Relaxed structures: amorphous Zn70In13Ga10Sn7 oxide

A learned potential made each cell by melting and quenching, and DFT then relaxed it at 0 K.

A cell of the glass, with its volume free (Ga4In6O52Sn3Zn31), relaxed in r2SCAN+rVV10:
96
Lattice="10.6477 0 0 0 10.6477 0 0 0 10.6477" pbc="T T T"
O 8.544 1.055 0.159
In 2.983 8.475 0.365
O 7.846 3.903 0.531
O 6.056 9.47 0.527
Zn 6.223 4.962 0.648
O 2.74 1.899 0.741
Zn 10.373 1.428 0.803
O 10.524 3.358 0.813
Zn 1.81 3.762 0.862
O 6.879 6.735 1.081
In 7.426 0.124 1.589
O 4.831 3.998 1.641
O 4.002 7.155 1.659
Ga 4.645 2.184 1.802
O 10.288 7.274 2.003
Zn 5.769 8.127 2.031
Zn 8.866 3.467 2.06
Zn 8.382 7.131 2.197
O 2.255 9.378 2.151
O 0.22 0.347 2.313
Zn 2.165 0.677 2.257
O 1.906 4.858 2.399
Zn 3.749 5.349 2.479
Zn 0.32 8.999 2.557
O 7.961 9.104 2.598
O 5.968 1.123 2.776
O 8.491 1.766 2.992
Zn 0.506 5.925 3.109
O 3.511 1.639 3.267
Zn 3.272 8.122 3.256
O 9.323 4.793 3.396
O 5.025 8.878 3.713
O 7.343 6.839 3.96
Zn 4.689 0.113 4.143
In 9.982 0.797 4.171
Ga 7.036 1.875 4.26
O 6.577 3.654 4.36
O 4.263 5.798 4.355
Zn 8.111 8.681 4.413
O 10.054 9.36 4.526
Zn 10.597 3.758 4.617
O 1.972 7.702 4.576
O 0.758 2.106 4.819
Sn 7.861 5.155 4.853
Zn 2.671 2.193 4.986
O 0.867 5.372 5.079
Zn 5.568 7.415 5.057
Zn 5.049 4.264 5.424
O 3.216 0.278 5.579
O 5.855 1.055 5.612
O 8.427 1.235 5.574
Sn 2.694 6.055 5.615
Zn 2.705 9.111 5.816
O 6.955 8.826 5.932
O 9.148 4.167 5.999
O 3.25 3.81 6.07
O 9.446 7.066 6.226
Ga 10.375 8.713 6.234
O 6.407 5.569 6.255
O 4.026 7.656 6.351
Sn 7.223 0.008 6.775
Zn 4.221 0.774 7.126
In 10.497 5.473 7.149
O 1.265 8.981 7.115
Zn 8.938 2.638 7.23
Zn 8.032 7.711 7.364
O 9.048 9.531 7.357
O 1.941 5.925 7.503
Zn 2.094 3.578 7.897
Zn 5.039 8.198 7.933
O 0.104 3.503 8.039
O 5.552 10.189 7.971
Zn 6.673 5.234 8.177
O 7.982 1.138 8.255
O 3.238 1.916 8.378
Zn 1.89 7.713 8.413
O 7.882 3.747 8.514
O 6.667 7.251 8.546
O 9.774 6.1 9.102
O 3.755 7.552 9.234
In 9.419 10.433 9.241
O 5.332 4.723 9.476
Zn 3.662 5.733 9.483
O 0.502 0.813 9.733
Zn 4.294 3.08 9.73
Ga 2.307 0.977 9.753
O 2.601 4.204 9.768
In 9.536 4.185 9.805
Zn 7.278 2.379 9.887
O 3.363 10.17 9.881
Zn 5.226 10.628 9.89
O 1.196 8.077 10.133
Zn 7.117 8.019 10.252
O 8.865 8.798 10.332
Zn 10.169 7.386 10.535
O 5.498 1.79 10.641

A cell of the glass, with its volume free (Ga5In5O52Sn3Zn31), relaxed in r2SCAN+rVV10:
96
Lattice="10.6251 0 0 0 10.6251 0 0 0 10.6251" pbc="T T T"
Zn 0.44 2.893 0.132
O 7.468 6.115 0.246
O 5.082 4.357 0.573
O 6.272 10.367 0.997
O 4.619 7.625 1.29
O 1.396 1.669 1.52
Ga 3.173 1.074 1.609
O 9.872 3.446 1.644
O 2.078 5.979 1.642
O 0.741 9.131 1.581
Zn 7.35 1.362 1.658
In 9.26 9.231 2.012
Ga 7.715 6.42 2.062
O 9.562 6.636 2.086
Zn 0.784 7.261 2.12
O 9.06 0.666 2.176
In 2.413 3.979 2.161
Ga 5.423 3.904 2.349
O 3.892 2.551 2.407
Sn 5.395 9.113 2.395
O 7.327 8.181 2.628
O 3.608 10.201 2.578
Zn 3.524 6.781 2.771
Sn 10.511 1.928 2.858
Zn 10.011 4.904 2.88
O 6.383 2.409 3.032
O 6.838 5.148 3.05
O 4.079 4.92 3.284
Zn 1.887 9.601 3.388
O 1.012 3.609 3.705
O 1.832 7.695 3.798
O 0.791 0.504 4.042
O 4.838 7.717 3.952
O 6.196 10.099 4.005
O 9.431 8.987 4.162
Zn 5.315 1.181 4.365
O 9.303 2.196 4.502
Zn 7.544 2.719 4.495
Zn 5.978 6.15 4.592
Ga 7.526 8.792 4.648
O 10.075 5.653 4.684
Zn 0.181 7.557 4.806
Zn 3.822 3.927 4.927
In 9.658 0.247 5.274
O 3.804 2.017 5.255
Zn 2.111 1.126 5.44
Zn 3.81 8.444 5.386
O 7.361 7.176 5.59
O 2.564 9.821 5.632
Sn 0.628 4.321 5.693
O 6.51 1.942 5.931
O 5.403 4.773 5.851
O 2.509 4.878 6.037
O 7.933 9.946 6.115
O 0.66 2.406 6.2
Zn 9.024 6.453 6.591
O 0.201 7.858 6.712
O 4.51 7.555 6.923
Zn 6.398 3.591 7.001
Zn 6.644 0.373 7.136
Zn 1.423 9.338 7.106
Zn 4.093 1.951 7.199
O 10.449 10.589 7.222
O 10.339 5.12 7.294
In 4.074 5.446 7.451
Zn 6.422 7.45 7.648
O 2.339 1.253 7.811
Zn 8.97 9.356 7.822
Ga 0.563 1.606 7.854
Zn 0.871 6.528 7.992
O 8.344 7.539 8.135
O 5.022 0.509 8.174
O 4.559 3.485 8.264
O 7.78 3.586 8.257
O 7.808 0.123 8.734
O 2.729 6.412 8.737
Zn 3.8 8.146 8.695
O 5.758 5.863 8.75
O 2.112 9.196 9.004
Zn 3.225 0.131 9.078
Zn 8.379 1.935 9.131
O 10.274 2.031 9.325
O 5.66 8.527 9.29
In 6.719 4.315 9.871
O 0.284 6.884 9.873
Zn 8.977 6.975 9.932
Zn 5.717 0.944 9.985
Zn 3.823 3.252 10.049
Zn 7.207 9.417 10.078
Zn 0.661 8.783 10.297
Zn 1.905 5.816 10.358
Zn 5.539 6.883 10.435
O 3.808 1.271 10.517
O 7.032 2.278 10.588
O 2.085 3.888 10.616
O 9.021 8.885 10.594

A cell of the glass, with its volume free (Ga4In6O55Sn4Zn32), relaxed in r2SCAN+rVV10:
101
Lattice="10.7948 0 0 0 10.7948 0 0 0 10.7948" pbc="T T T"
O 7.506 5.753 0.004
O 10.152 2.655 0.166
O 4.433 5.028 0.234
O 4.34 2.118 0.38
Zn 8.335 2.494 0.52
O 0.759 0.1 0.907
Sn 5.771 6.535 0.866
Zn 5.678 3.471 1.043
O 1.93 3.855 1.052
O 1.314 7.071 1.269
Zn 6.781 0.385 1.438
Sn 1.569 9.155 1.557
O 4.955 10.369 1.635
In 2.887 5.515 1.738
O 8.425 10.282 1.743
O 8.954 7.243 1.758
Zn 3.83 1.173 1.919
Zn 8.176 5.223 1.857
O 4.107 7.132 1.916
O 6.395 8.153 1.956
O 7.192 2.229 2.082
In 0.355 3.14 2.108
O 9.887 4.72 2.157
Zn 10.12 0.11 2.339
O 6.338 5.004 2.27
Zn 10.628 6.485 2.382
Ga 8.078 8.666 2.496
Ga 4.591 8.765 2.654
O 0.07 9.204 2.958
O 2.767 9.316 3.131
O 10.119 1.757 3.263
O 3.658 4.592 3.446
O 3.064 1.468 3.567
Zn 8.22 2.259 3.791
Zn 5.538 4.726 3.968
O 1.031 3.809 4.201
O 10.674 6.798 4.274
O 5.032 8.533 4.399
O 8.03 8.845 4.359
In 1.128 8.564 4.639
O 7.265 0.742 4.73
Sn 2.925 3.171 4.674
Zn 6.273 9.819 4.796
Zn 3.028 0.23 5.128
Zn 10.729 2.307 5.138
Zn 9.066 7.424 5.094
O 5.073 3.003 5.175
Zn 1.107 5.536 5.152
Zn 4.271 7.051 5.31
O 8.887 3.257 5.383
O 2.361 7.062 5.464
O 5.665 5.712 5.579
Zn 8.606 10.263 5.786
O 4.827 0.139 5.913
Ga 6.023 1.545 5.855
O 1.935 1.847 5.947
O 9.902 0.872 6.225
O 2.001 9.738 6.164
O 2.958 4.445 6.307
O 10.096 8.774 6.305
Zn 9.188 4.7 6.56
O 8.435 6.572 6.769
O 0.146 5.715 6.929
In 4.957 4.155 7.013
Zn 6.537 6.849 6.977
O 4.742 7.854 7.213
O 7.232 9.842 7.246
Zn 2.552 8.006 7.259
Zn 5.233 9.709 7.412
In 0.333 10.423 7.377
Zn 8.714 2.014 7.48
O 6.683 2.134 7.469
Zn 2.278 2.284 7.798
Zn 1.823 5.083 7.782
Sn 10.071 7.363 7.893
O 9.012 3.81 8.345
O 5.97 5.425 8.288
O 4.07 2.863 8.461
O 0.899 8.542 8.452
O 2.691 6.545 8.688
O 9.422 0.447 8.802
O 1.42 0.776 8.77
Zn 4.561 6.672 8.943
Ga 8.01 10.032 8.95
O 1.503 3.654 9.021
O 4.424 10.567 8.971
Zn 7.407 4.534 9.226
O 8.799 8.364 9.176
In 5.552 1.595 9.302
Zn 2.594 10.328 9.494
Zn 10.514 4.169 9.602
O 10.446 6.239 9.646
Zn 1.479 7.273 10.029
Zn 10.772 0.987 10.143
O 5.551 7.779 10.114
O 6.81 10.791 10.176
O 6.826 2.996 10.265
Zn 3.114 3.488 10.259
Zn 8.914 7.122 10.627
Zn 5.141 9.562 10.561
O 2.704 8.928 10.722

A cell of the glass, with its volume free (Ga4In6O52Sn3Zn31), relaxed in r2SCAN+rVV10:
96
Lattice="10.6689 0 0 0 10.6689 0 0 0 10.6689" pbc="T T T"
Zn 10.616 10.397 0.001
O 7.928 5.5 0.457
O 5.131 3.161 0.612
O 4.419 0.204 0.989
Zn 1.217 8.003 1.023
O 7.008 8.845 0.976
Zn 0.604 2.718 1.112
Zn 6.23 4.584 1.233
Zn 9.725 5.181 1.238
O 5.321 6.37 1.247
Zn 2.585 0.702 1.312
In 4.83 8.643 1.286
Ga 3.528 5.906 1.447
O 1.239 9.932 1.359
Zn 7.224 6.992 1.508
Zn 5.525 1.612 1.773
O 2.986 7.672 1.813
Zn 7.969 10.316 1.758
O 7.417 1.397 1.882
O 10.668 6.717 2.054
O 10.045 3.626 2.548
O 1.612 1.684 2.78
Zn 8.293 2.822 2.846
O 2.804 4.903 2.844
O 9.442 9.789 2.901
O 6.82 4.196 3.092
Zn 9.496 7.886 3.247
Zn 0.588 10.571 3.181
O 7.781 7.028 3.322
O 5.004 9.238 3.34
O 4.78 1.489 3.695
In 1.046 5.823 3.658
Zn 3.27 8.56 3.773
Zn 0.341 2.768 4.052
Zn 2.882 1.091 4.266
Zn 5.72 3.017 4.295
O 5.348 6.401 4.252
Zn 6.285 8.196 4.348
Zn 8.726 0.313 4.416
Zn 3.774 5.459 4.441
O 1.985 9.903 4.453
O 7.635 1.978 4.562
Zn 6.009 0.392 4.738
Sn 7.129 5.591 4.688
O 2.448 7.081 4.653
O 10.442 1.09 4.814
O 10.362 7.111 4.817
O 7.375 9.756 5.042
O 0.911 4.258 5.192
O 8.762 4.663 5.463
Zn 0.934 8.561 5.515
O 3.065 2.148 5.86
O 6.089 4.097 5.881
O 7.147 7.162 6.017
O 3.387 5.06 6.346
In 7.849 2.943 6.427
Zn 8.398 8.562 6.411
In 10.259 5.751 6.496
Zn 2.94 6.932 6.61
Zn 10.504 0.627 6.711
O 6.099 1.251 6.67
Sn 2.054 3.565 6.825
O 10.139 9.374 6.769
O 1.125 7.318 7.12
O 4.076 8.34 7.064
Zn 4.349 1.687 7.233
Zn 4.996 4.723 7.449
O 8.79 1.312 7.514
Zn 5.819 7.72 7.493
O 0.883 1.985 7.702
Ga 7.218 0.359 7.84
O 0.736 4.612 7.932
O 7.191 9.157 7.914
O 9.256 6.865 8.043
O 3.758 3.348 8.325
O 8.362 3.868 8.266
O 5.922 6.018 8.477
Sn 0.032 8.297 8.549
O 3.759 0.484 8.602
Zn 3.174 9.094 8.562
O 1.381 9.82 8.937
In 9.995 2.851 9.009
In 7.849 5.694 9.03
Zn 1.918 1.032 9.07
O 6.723 0.493 9.634
Zn 1.269 5.421 9.666
Zn 7.549 9.228 9.828
Ga 4.981 0.023 9.882
O 4.674 8.845 9.873
O 9.453 9.099 9.931
O 1.027 7.266 9.952
Ga 3.647 3.401 10.223
O 0.004 4.219 10.536
O 2.989 5.093 10.548
O 10.228 1.535 10.583
O 2.318 2.155 10.643

A cell of the glass, with its volume free (Ga6In6O56Sn3Zn32), relaxed in r2SCAN+rVV10:
103
Lattice="10.8233 0 0 0 10.8233 0 0 0 10.8233" pbc="T T T"
O 9.696 4.259 0.114
O 5.375 6.221 0.136
O 7.582 9.829 0.216
O 3.907 3.579 0.389
Ga 3.702 5.425 0.438
O 1.15 1.159 0.882
O 7.22 4.276 0.879
O 8.119 7.225 0.912
O 1.217 3.974 1.046
Zn 9.598 6.015 1.035
Zn 9.192 8.935 1.08
O 4.487 9.818 1.155
In 5.647 2.981 1.257
In 10.4 2.611 1.39
O 8.566 1.637 1.49
Zn 6.316 9.263 1.562
Sn 6.652 6.064 1.765
O 2.851 6.29 1.788
Zn 4.042 0.196 2.549
Zn 1.379 5.239 2.51
Zn 0.674 0.185 2.647
O 5.49 1.468 2.605
O 10.406 9.406 2.622
O 10.579 6.412 2.695
O 5.803 7.705 2.676
Zn 7.424 0.966 2.846
O 5.409 4.597 2.787
Zn 3.928 7.339 2.98
O 7.419 9.884 3.197
O 7.933 5.633 3.285
Zn 0.848 7.992 3.324
O 10.737 1.989 3.431
O 2.394 0.593 3.525
O 2.639 8.633 3.558
Zn 6.936 4.137 4.04
Zn 1.851 2.368 4.148
O 1.852 4.284 4.086
Zn 3.893 4.502 4.141
Zn 9.142 9.637 4.136
Ga 9.407 6.277 4.196
Zn 6.136 8.9 4.314
O 7.356 2.253 4.384
O 4.803 10.388 4.482
O 4.142 6.332 4.714
Zn 9.297 2.126 4.753
O 3.845 2.767 5.013
Sn 2.861 9.993 5.041
In 5.46 1.525 5.126
O 0.818 6.767 5.09
O 9.084 7.88 5.182
O 9.562 4.777 5.308
O 0.845 9.788 5.302
O 9.186 0.214 5.452
Zn 2.661 6.898 5.799
O 6.591 4.635 5.864
In 0.722 4.68 5.919
Zn 5.617 6.213 5.964
Zn 0.209 0.563 6.094
O 6.133 8.124 6.055
O 0.976 2.477 6.249
Zn 0.105 8.202 6.15
O 3.008 0.508 6.576
O 3.043 8.639 6.644
O 9.007 2.411 6.796
Zn 2.937 2.453 6.795
Zn 7.923 8.249 6.757
O 2.436 5.246 6.86
Zn 7.91 0.754 6.954
In 8.271 4.334 6.963
O 6.055 1.308 7.163
Zn 4.755 8.321 7.503
O 4.93 6.303 7.909
O 8.117 9.899 7.886
Zn 2.293 10.195 7.907
O 10.783 8.015 8.012
O 4.145 3.273 8.089
O 10.439 4.763 8.099
O 0.42 0.257 8.189
In 10.591 2.347 8.183
Ga 3.618 5.033 8.208
O 7.835 7.263 8.517
Zn 9.86 9.686 8.576
Zn 9.618 6.556 8.708
Ga 5.241 1.917 8.751
O 7.479 4.547 8.83
O 5.266 9.149 9.12
O 1.416 2.942 9.273
Zn 6.371 6.087 9.254
Zn 7.162 8.945 9.382
O 3.873 0.967 9.685
O 9.163 2.001 9.672
O 2.628 5.605 9.708
O 2.339 9.464 9.711
Zn 1.036 8.042 9.783
Sn 0.76 4.692 9.989
O 6.474 2.129 10.165
Ga 8.062 3.493 10.211
Ga 4.094 10.013 10.221
O 0.033 6.535 10.348
Zn 0.838 10.801 10.299
O 10.399 9.374 10.44
Zn 7.988 0.797 10.63
Zn 2.604 2.252 10.7

A cell of the glass, with its volume free (Ga4In6O53Sn3Zn32), relaxed in r2SCAN+rVV10:
98
Lattice="10.7537 0 0 0 10.7537 0 0 0 10.7537" pbc="T T T"
Ga 4.125 0.411 0.121
Zn 4.848 3.646 0.078
O 5.228 1.825 0.278
O 0.706 2.807 0.427
Zn 0.315 4.637 0.391
O 9.152 5.084 0.405
Zn 7.938 3.664 0.621
Zn 3.331 6.204 0.668
Zn 10.604 10.271 0.665
O 6.745 7.098 0.824
O 3.911 8.037 0.762
Zn 8.678 6.99 0.996
O 1.408 6.101 1.056
Zn 5.734 8.77 1.177
O 0.901 8.809 1.31
O 4.444 4.884 1.544
O 3.112 0.178 1.651
Zn 2.775 9.068 1.921
O 7.563 2.528 2.038
O 6.397 10.371 2.015
O 10.316 0.654 2.077
Zn 5.908 1.51 2.058
Zn 0.872 1.998 2.179
Zn 5.785 6.167 2.291
O 9.277 7.238 2.753
In 0.58 7.283 2.823
Zn 8.832 1.314 2.978
Zn 3.592 3.849 2.993
O 1.741 3.307 3.227
O 5.351 7.892 3.273
O 4.626 2.212 3.39
Zn 3.258 0.851 3.487
Zn 7.575 3.693 3.612
O 2.405 8.099 3.582
O 6.799 5.393 3.714
In 6.271 9.77 3.937
O 9.378 3.026 4.065
Zn 0.182 4.118 4.083
Zn 7.997 6.835 4.103
O 1.612 0.503 4.434
O 7.876 0.499 4.497
O 3.919 5.011 4.579
O 0.538 5.972 4.553
In 4.032 7.102 4.682
O 4.57 10.592 4.824
O 10.565 8.71 4.921
Zn 1.663 9.353 4.975
O 7.451 8.561 5.121
O 6.699 2.975 5.305
Zn 5.144 1.816 5.353
Zn 5.815 4.7 5.588
In 9.064 9.96 5.589
Zn 8.528 2.3 5.737
Zn 2.656 4.219 5.75
Ga 10.328 7.025 5.729
O 0.788 3.507 5.945
O 8.619 6.443 5.988
Sn 1.318 1.438 6.196
O 5.542 6.531 6.178
O 2.971 8.168 6.199
O 3.184 2.346 6.276
O 10.029 0.914 6.407
In 4.07 9.952 6.746
Sn 7.075 7.568 6.921
O 2.008 10.464 7
O 2.601 5.514 7.305
O 5.277 0.829 7.367
O 8.777 3.519 7.356
O 0.198 7.491 7.413
O 5.358 3.914 7.505
Ga 2.023 7.259 7.54
O 8.277 9.312 7.571
Sn 10.66 3.892 7.683
O 5.556 8.793 7.773
Zn 4.129 2.202 8.073
O 0.702 2.132 8.238
Ga 4.069 4.976 8.304
Zn 7.069 3.223 8.361
Zn 9.692 1.035 8.458
O 7.569 6.619 8.597
Zn 9.776 8.688 8.632
In 6.628 10.528 8.626
O 7.857 1.399 8.842
Zn 1.679 10.171 8.899
O 0.209 5.177 9.079
O 2.286 8.238 9.116
Zn 9.202 5.981 9.311
O 3.438 3.545 9.386
O 2.959 0.749 9.472
Zn 4.307 8.26 9.519
O 10.579 10.332 9.469
O 4.43 6.264 9.558
Zn 1.911 2.37 9.857
Zn 6.356 6.08 9.973
O 6.621 4.141 10.064
O 9.805 7.652 10.238
O 5.31 9.874 10.165
Zn 0.99 7.591 10.533
